Relaxed structures from a DFT study of Te on As's site at the As core of the 90° Shockley partial in GaAs (F-43m)

They can include metastable forms and reference structures, such as a clean host or a free molecule. Learned potentials proposed many of the starting structures, and made any amorphous part.

The defect in the dipole's cell (As287Ga288Te, charge +1), relaxed in r2SCAN:
576
Lattice="19.6274 -19.6999 0.0151 21.968 19.6999 -0.0305 0 0 16.0337" pbc="T T T"
Ga 22.722 -15.986 0.01
As 22.622 -13.533 0.008
Ga 17.996 -12.711 0.009
Ga 24.902 -12.671 0.004
As 10.975 -10.272 0.016
As 17.966 -10.251 0.009
As 24.878 -10.23 0.005
Ga 20.284 -9.434 0.009
As 20.317 -6.977 0.011
As 27.203 -6.985 0.01
Ga 15.697 -6.151 0.004
Ga 22.633 -6.153 0.011
Ga 29.513 -6.212 0.03
Ga 8.601 -6.132 0.013
As 8.511 -3.667 0.016
As 15.819 -3.691 0.003
As 22.74 -3.696 0.015
Ga 3.821 -2.873 0.008
Ga 18.179 -2.876 0.009
Ga 25.055 -2.868 0.019
As 18.508 -0.429 0.008
As 25.321 -0.414 0.006
Ga 1.133 0.424 0.009
Ga 20.832 0.427 -0.003
Ga 27.623 0.446 0.026
As 35.45 2.818 -0.004
As 21.132 2.872 0.004
As 28.122 2.859 0.008
As 14.349 3.001 0
Ga 23.465 3.71 0.008
Ga 37.754 3.709 -0.019
Ga 16.64 3.753 0.001
As 30.59 6.07 0.015
As 16.71 6.185 0.006
As 23.58 6.165 0.002
Ga 32.927 6.932 -0.013
Ga 19.006 6.994 -0.001
Ga 25.911 6.977 0.005
As 12.135 9.422 -0.012
As 19.026 9.439 -0.002
As 25.948 9.439 -0.004
Ga 14.435 10.213 0.02
Ga 21.325 10.266 -0.009
Ga 28.277 10.25 0.003
As 14.413 12.648 0.05
As 21.288 12.72 -0.017
As 28.252 12.719 -0.012
Ga 16.699 13.467 -0.016
Ga 23.591 13.541 -0.018
Ga 18.867 16.795 -0.023
As 29.577 -3.764 0.05
As 3.482 -0.416 0.062
Ga 7.899 0.426 0.069
Ga 30.565 3.568 0.053
Ga 31.89 -3.018 0.17
Ga 13.892 0.619 0.251
As 32.405 -0.626 0.637
Ga 11.62 0.62 1.336
As 34.703 -0.616 1.716
Ga 12.174 -6.069 1.947
As 12.233 -3.58 1.864
As 10.962 2.938 1.907
As 16.991 -16.818 2.004
Ga 19.289 -15.98 2.011
As 19.17 -13.53 2.01
As 26.043 -13.498 1.994
Ga 14.464 -12.755 2.011
Ga 21.472 -12.708 2.01
As 14.462 -10.27 2.008
As 21.437 -10.255 2.01
As 28.307 -10.252 1.996
Ga 30.62 -9.506 2.008
Ga 9.815 -9.407 2.023
Ga 16.795 -9.441 2.015
Ga 23.738 -9.428 2.012
As 30.614 -7.085 2.017
As 16.834 -6.971 2.023
As 23.765 -6.977 2.013
As 9.828 -6.911 2.013
Ga 19.17 -6.159 2.019
Ga 26.071 -6.171 2.01
As 5.031 -3.676 2.021
As 19.288 -3.698 2.028
As 26.154 -3.716 2.014
Ga 35.112 -3.027 1.987
Ga 21.623 -2.863 2.021
Ga 28.457 -2.923 2.026
Ga 14.668 -2.827 1.987
As 28.722 -0.465 1.979
As 21.896 -0.41 2.025
Ga 17.474 0.425 2.031
Ga 24.226 0.441 2.009
Ga 39.326 0.435 1.976
As 4.237 2.877 1.999
As 17.709 2.873 2.008
As 24.608 2.881 2.013
Ga 34.153 3.561 1.991
Ga 20.017 3.704 2.011
Ga 26.984 3.693 2.027
Ga 6.487 3.767 1.964
Ga 13.21 3.826 1.98
As 34.094 6.064 1.986
As 13.267 6.242 2.007
As 20.127 6.157 2.005
As 27.075 6.155 2.014
Ga 29.434 6.928 2.026
Ga 8.701 7.02 1.954
Ga 15.577 6.985 2.01
Ga 22.436 6.99 2.006
As 15.585 9.418 2.018
As 22.474 9.447 1.999
As 29.462 9.42 2.006
Ga 17.877 10.24 2.004
Ga 24.789 10.27 1.999
As 17.843 12.685 1.998
As 24.766 12.732 1.99
Ga 20.128 13.521 1.991
Ga 27.084 13.56 1.995
As 20.025 15.973 1.978
Ga 22.303 16.812 1.976
As 22.011 19.272 1.983
Ga 32.902 -6.302 2.097
Ga 7.349 -2.809 2.059
As 15.171 -0.406 2.07
Ga 4.648 0.433 2.059
As 31.698 2.753 2.109
As 32.863 -3.876 2.2
As 7.035 -0.351 2.201
Ga 31.005 0.374 2.379
As 11.754 -0.37 3.671
Ga 35.716 0.408 3.836
Ga 11.171 -2.77 3.92
As 38.107 -0.43 3.897
Ga 9.854 3.816 3.939
As 20.442 -16.822 4.016
Ga 22.727 -15.984 4.018
As 15.675 -13.546 4.01
As 22.616 -13.537 4.015
Ga 17.995 -12.719 4.013
Ga 24.905 -12.712 4.012
As 10.979 -10.272 4.021
As 17.969 -10.26 4.015
As 24.864 -10.269 4.014
Ga 27.159 -9.471 4.005
Ga 13.301 -9.4 4.004
Ga 20.286 -9.44 4.015
As 20.323 -6.983 4.017
As 27.157 -7.04 4.013
As 13.321 -6.908 3.986
Ga 29.468 -6.33 4.014
Ga 22.637 -6.152 4.016
Ga 15.675 -6.12 4.024
Ga 8.674 -6.023 4.023
As 29.454 -3.917 4.006
As 36.248 -3.767 4.008
As 15.766 -3.65 4.037
As 22.749 -3.697 4.018
As 8.697 -3.51 4.028
Ga 3.799 -2.885 4.016
Ga 18.146 -2.857 4.029
Ga 25.064 -2.87 4.016
As 3.471 -0.427 4.02
As 25.321 -0.418 4.007
Ga 1.149 0.428 4
Ga 27.634 0.395 3.958
As 28.136 2.826 4.034
As 14.285 2.883 3.969
As 21.136 2.875 4.017
As 35.422 2.85 3.976
As 7.572 2.995 3.991
Ga 16.585 3.69 4.008
Ga 23.47 3.715 4.015
Ga 37.756 3.696 3.968
As 16.684 6.139 4.011
As 9.844 6.241 3.952
As 23.588 6.174 4.01
Ga 32.936 6.933 3.999
Ga 12.139 7.023 4.011
Ga 18.985 6.965 4.009
Ga 25.919 6.998 4.011
As 12.132 9.445 4.015
As 19.017 9.414 4.004
As 25.967 9.465 4.003
Ga 14.446 10.192 4.03
Ga 21.315 10.251 4.003
Ga 28.302 10.292 4.001
As 21.282 12.706 3.995
As 28.308 12.778 3.993
Ga 16.698 13.485 4.005
Ga 23.583 13.53 3.992
As 23.471 15.986 3.983
Ga 18.864 16.817 3.967
As 18.472 -0.409 4.085
Ga 14.055 0.419 4.065
Ga 20.818 0.429 4.051
Ga 30.567 3.599 4.107
As 30.592 6.088 4.057
As 14.433 12.617 4.057
Ga 31.673 -3.051 4.199
Ga 8.057 0.612 4.264
As 31.147 -0.646 4.702
Ga 10.321 0.614 5.354
As 28.872 -0.62 5.798
As 34.815 -0.482 5.874
Ga 39.256 0.419 5.923
As 10.941 2.933 5.92
As 16.962 -16.827 6.009
Ga 19.27 -15.994 6.017
As 19.158 -13.539 6.021
As 26.043 -13.496 6.029
Ga 14.506 -12.71 6.015
Ga 21.463 -12.718 6.022
As 21.43 -10.263 6.022
As 28.309 -10.251 6.01
As 14.483 -10.24 6.006
Ga 30.613 -9.476 6.035
Ga 9.818 -9.407 6.025
Ga 16.813 -9.428 6.017
Ga 23.731 -9.438 6.017
As 16.851 -6.966 6.015
As 23.755 -6.989 6.021
As 30.607 -7.05 6.04
As 9.829 -6.913 6.026
Ga 19.184 -6.153 6.02
Ga 26.061 -6.195 6.021
Ga 12.172 -6.068 6.01
As 5.011 -3.702 6.012
As 19.306 -3.696 6.02
As 26.128 -3.749 6.023
As 12.224 -3.575 6.008
Ga 28.432 -3.022 5.998
Ga 21.643 -2.863 6.025
Ga 35.088 -2.945 5.991
Ga 7.32 -2.833 6.014
As 21.956 -0.414 6.033
Ga 4.495 0.437 6.043
Ga 24.282 0.441 6.026
As 4.234 2.888 6.01
As 17.688 2.867 6.021
As 24.609 2.885 6.019
Ga 13.232 3.731 5.98
Ga 20.007 3.696 6.018
Ga 26.971 3.698 6.009
Ga 34.235 3.679 6.019
Ga 6.497 3.768 6.022
As 34.154 6.145 6.001
As 13.256 6.173 6.001
As 20.12 6.152 6.016
As 27.072 6.161 6.014
Ga 8.706 7.014 5.973
Ga 15.561 6.957 6.015
Ga 22.433 6.982 6.012
Ga 29.418 6.97 6.032
As 15.584 9.39 6.025
As 22.471 9.439 6.008
As 29.455 9.447 6.012
Ga 17.875 10.224 6.007
Ga 24.786 10.261 6.006
As 17.849 12.669 5.998
As 24.758 12.72 5.997
Ga 20.126 13.53 5.994
Ga 27.075 13.538 5.993
As 20.018 15.987 5.978
Ga 22.299 16.824 5.983
As 21.99 19.284 5.96
Ga 32.909 -6.297 6.066
As 32.877 -3.869 6.121
Ga 14.632 -2.796 6.065
As 6.788 -0.412 6.1
Ga 17.313 0.426 6.087
As 31.908 2.813 6.111
As 14.918 -0.343 6.206
Ga 32.575 0.424 6.352
As 10.193 -0.397 7.676
Ga 10.828 -2.796 7.922
Ga 27.896 0.42 7.941
Ga 35.924 0.368 7.869
Ga 9.868 3.785 7.938
As 20.433 -16.823 8.023
Ga 22.721 -15.986 8.028
As 15.677 -13.538 8.024
As 22.621 -13.532 8.026
Ga 17.995 -12.712 8.028
Ga 24.902 -12.67 8.021
As 10.982 -10.26 8.033
As 17.968 -10.251 8.026
As 24.878 -10.23 8.023
Ga 13.313 -9.425 8.015
Ga 20.287 -9.432 8.027
Ga 27.182 -9.428 8.014
As 20.324 -6.973 8.029
As 27.204 -6.983 8.025
As 13.353 -6.948 7.994
Ga 29.511 -6.196 8.042
Ga 8.602 -6.131 8.031
Ga 15.701 -6.147 8.023
Ga 22.643 -6.148 8.029
As 36.24 -3.79 7.982
As 8.511 -3.666 8.035
As 15.823 -3.687 8.023
As 22.764 -3.688 8.03
As 29.568 -3.744 8.035
Ga 3.82 -2.872 8.025
Ga 18.184 -2.872 8.031
Ga 25.087 -2.858 8.026
As 18.517 -0.426 8.032
As 25.494 -0.416 7.96
As 38.237 -0.438 7.96
Ga 1.124 0.423 8.023
Ga 20.847 0.426 8.025
As 35.444 2.812 8.001
As 7.623 2.893 8.005
As 21.135 2.873 8.023
As 28.183 2.862 7.985
As 14.347 3.002 8.019
Ga 23.47 3.71 8.021
Ga 37.75 3.701 7.997
Ga 16.637 3.756 8.021
As 30.6 6.11 8.023
As 9.837 6.215 7.973
As 16.708 6.187 8.026
As 23.581 6.165 8.02
Ga 32.941 6.949 8.008
Ga 12.136 6.992 8.002
Ga 19.003 6.997 8.018
Ga 25.912 6.978 8.019
As 12.132 9.42 8.013
As 19.025 9.442 8.018
As 25.949 9.44 8.014
Ga 14.441 10.187 8.025
Ga 21.323 10.269 8.01
Ga 28.277 10.253 8.021
As 14.425 12.613 8.043
As 21.287 12.723 8.002
As 28.252 12.721 8.007
Ga 16.697 13.469 7.993
Ga 23.589 13.544 8.001
As 23.483 16.001 7.989
Ga 18.86 16.799 7.983
As 3.475 -0.416 8.077
Ga 7.9 0.426 8.088
Ga 30.591 3.628 8.064
Ga 31.888 -3.026 8.175
Ga 13.888 0.621 8.272
As 32.426 -0.631 8.573
Ga 11.618 0.62 9.357
As 34.713 -0.619 9.742
As 12.233 -3.579 9.882
As 10.961 2.939 9.925
As 16.98 -16.823 10.022
Ga 19.28 -15.983 10.029
As 19.168 -13.532 10.029
As 26.042 -13.496 10.011
Ga 14.466 -12.754 10.029
Ga 21.471 -12.707 10.028
As 14.466 -10.269 10.025
As 21.44 -10.253 10.028
As 28.304 -10.248 10.015
Ga 30.61 -9.491 10.028
Ga 9.818 -9.406 10.043
Ga 16.798 -9.438 10.033
Ga 23.742 -9.423 10.031
As 30.606 -7.067 10.036
As 16.84 -6.968 10.04
As 23.775 -6.971 10.031
As 9.83 -6.91 10.031
Ga 19.178 -6.154 10.035
Ga 26.083 -6.159 10.029
Ga 12.176 -6.068 9.965
As 5.029 -3.676 10.039
As 19.306 -3.692 10.044
As 26.184 -3.704 10.027
Ga 35.103 -3.036 9.997
Ga 21.646 -2.857 10.033
Ga 28.495 -2.913 10.045
Ga 14.668 -2.825 10.005
As 28.816 -0.461 10
As 21.973 -0.409 10.021
Ga 17.474 0.428 10.047
Ga 24.34 0.427 9.985
Ga 39.294 0.426 9.982
As 4.237 2.877 10.017
As 17.709 2.877 10.026
As 24.633 2.876 10.014
Ga 34.144 3.556 10.005
Ga 20.017 3.707 10.026
Ga 27.007 3.678 10.014
Ga 6.487 3.768 9.982
Ga 13.208 3.828 9.999
As 27.087 6.145 10.015
As 34.101 6.062 10.002
As 13.267 6.243 10.026
As 20.126 6.16 10.022
Ga 29.441 6.934 10.045
Ga 8.699 7.023 9.973
Ga 15.576 6.988 10.031
Ga 22.436 6.991 10.021
As 15.583 9.42 10.039
As 22.473 9.448 10.016
As 29.464 9.424 10.024
Ga 17.873 10.247 10.021
Ga 24.789 10.27 10.016
As 17.835 12.693 10.014
As 24.765 12.731 10.008
Ga 20.121 13.527 10.006
Ga 27.083 13.559 10.013
As 20.014 15.978 9.99
Ga 22.293 16.815 9.99
As 21.99 19.273 9.989
Ga 32.913 -6.346 10.078
Ga 7.347 -2.809 10.077
As 15.171 -0.405 10.087
Ga 4.643 0.433 10.075
As 31.699 2.777 10.09
As 32.884 -3.949 10.161
As 7.032 -0.352 10.218
Ga 31.092 0.382 10.331
As 11.753 -0.37 11.689
Ga 11.169 -2.771 11.937
As 38.117 -0.428 11.93
Ga 35.699 0.372 11.874
As 20.439 -16.821 12.032
Ga 22.726 -15.981 12.034
As 15.67 -13.556 12.028
As 22.62 -13.532 12.032
Ga 17.989 -12.724 12.031
Ga 24.909 -12.701 12.029
As 10.982 -10.277 12.039
As 17.969 -10.263 12.032
As 24.875 -10.255 12.032
Ga 13.302 -9.402 12.021
Ga 20.287 -9.439 12.032
Ga 27.171 -9.443 12.024
As 20.329 -6.981 12.034
As 27.185 -7.004 12.034
As 13.322 -6.909 12.003
Ga 29.492 -6.246 12.038
Ga 15.677 -6.12 12.04
Ga 22.645 -6.148 12.033
Ga 8.673 -6.025 12.041
As 29.535 -3.817 12.043
As 36.241 -3.756 12.03
As 22.769 -3.691 12.034
As 8.695 -3.511 12.045
Ga 3.793 -2.885 12.031
Ga 18.152 -2.855 12.04
Ga 25.092 -2.867 12.031
As 3.462 -0.426 12.033
As 25.378 -0.414 12.029
Ga 1.136 0.427 12.009
Ga 20.846 0.426 12.039
Ga 27.685 0.444 11.957
As 35.399 2.825 11.995
As 14.286 2.884 11.986
As 21.144 2.874 12.025
As 28.145 2.861 12.048
As 7.572 2.997 12.008
Ga 16.584 3.695 12.026
Ga 23.48 3.708 12.018
Ga 37.731 3.68 11.988
Ga 9.854 3.818 11.956
As 16.683 6.145 12.032
As 9.845 6.244 11.97
As 23.593 6.168 12.019
Ga 32.94 6.925 12.018
Ga 12.137 7.03 12.027
Ga 18.984 6.969 12.025
Ga 25.926 6.986 12.019
As 19.013 9.419 12.021
As 12.131 9.453 12.03
As 25.97 9.456 12.015
Ga 21.312 10.254 12.02
Ga 28.303 10.287 12.021
As 21.277 12.709 12.011
As 28.308 12.775 12.011
Ga 16.69 13.497 12.022
Ga 23.578 13.531 12.009
As 23.464 15.987 11.998
Ga 18.86 16.825 11.985
As 15.771 -3.649 12.052
Ga 31.8 -2.984 12.139
As 32.275 -0.644 12.117
As 18.492 -0.409 12.087
Ga 14.054 0.42 12.081
Ga 30.586 3.589 12.115
As 30.597 6.083 12.072
Ga 14.445 10.204 12.052
As 14.426 12.627 12.076
Ga 8.056 0.613 12.281
Ga 10.321 0.615 13.371
Ga 39.27 0.415 13.944
As 10.942 2.934 13.936
As 16.957 -16.83 14.027
Ga 19.264 -15.994 14.033
As 19.159 -13.539 14.037
As 26.045 -13.493 14.045
Ga 14.494 -12.722 14.031
Ga 21.464 -12.716 14.038
As 21.433 -10.261 14.039
As 14.478 -10.249 14.022
As 28.313 -10.243 14.025
Ga 30.615 -9.461 14.046
Ga 9.817 -9.412 14.042
Ga 16.808 -9.433 14.033
Ga 23.734 -9.431 14.033
As 16.848 -6.97 14.03
As 23.761 -6.982 14.04
As 9.828 -6.917 14.042
Ga 19.182 -6.156 14.034
Ga 26.068 -6.18 14.04
Ga 12.172 -6.07 14.026
As 5.008 -3.703 14.027
As 19.305 -3.698 14.032
As 12.224 -3.576 14.023
Ga 21.642 -2.865 14.034
Ga 35.106 -2.92 14.031
Ga 7.318 -2.833 14.03
As 34.897 -0.464 13.995
As 21.948 -0.416 14.036
Ga 24.266 0.447 14.023
As 4.234 2.889 14.025
As 17.692 2.866 14.033
As 24.603 2.887 14.034
Ga 34.208 3.641 14.038
Ga 13.233 3.733 13.996
Ga 20.012 3.693 14.027
Ga 26.964 3.701 14.038
Ga 6.497 3.771 14.038
As 34.144 6.118 14.022
As 13.257 6.175 14.015
As 20.123 6.15 14.028
As 27.072 6.161 14.033
Ga 8.707 7.021 13.989
Ga 15.558 6.968 14.037
Ga 22.436 6.978 14.024
As 22.472 9.436 14.021
As 29.457 9.436 14.032
Ga 17.873 10.229 14.024
Ga 24.787 10.256 14.019
As 17.843 12.673 14.015
As 24.757 12.716 14.011
Ga 20.121 13.531 14.012
Ga 27.074 13.537 14.009
As 20.014 15.987 13.996
Ga 22.295 16.823 14.001
As 22.001 19.284 13.983
As 30.615 -7.032 14.054
Ga 32.913 -6.263 14.093
As 32.886 -3.838 14.138
As 26.14 -3.73 14.053
Ga 28.457 -3.028 14.058
Ga 14.633 -2.797 14.078
Te 29.035 -0.455 14.053
As 6.785 -0.411 14.115
Ga 4.491 0.437 14.055
Ga 17.32 0.425 14.091
As 31.877 2.758 14.127
Ga 29.423 6.954 14.053
As 15.579 9.405 14.051
As 14.923 -0.344 14.217
Ga 32.535 0.344 14.295
As 10.192 -0.397 15.692
Ga 10.827 -2.796 15.937
Ga 35.998 0.393 15.939
As 20.435 -16.823 16.038
As 15.678 -13.534 16.04
Ga 13.307 -9.433 16.029
Ga 27.181 -9.429 16.03
As 13.349 -6.954 16.01
As 36.246 -3.797 16.012
As 38.286 -0.44 16.003
As 7.624 2.894 16.02
Ga 9.87 3.786 15.953
As 9.839 6.216 15.987
Ga 12.139 6.993 16.015
As 23.485 15.998 16.005
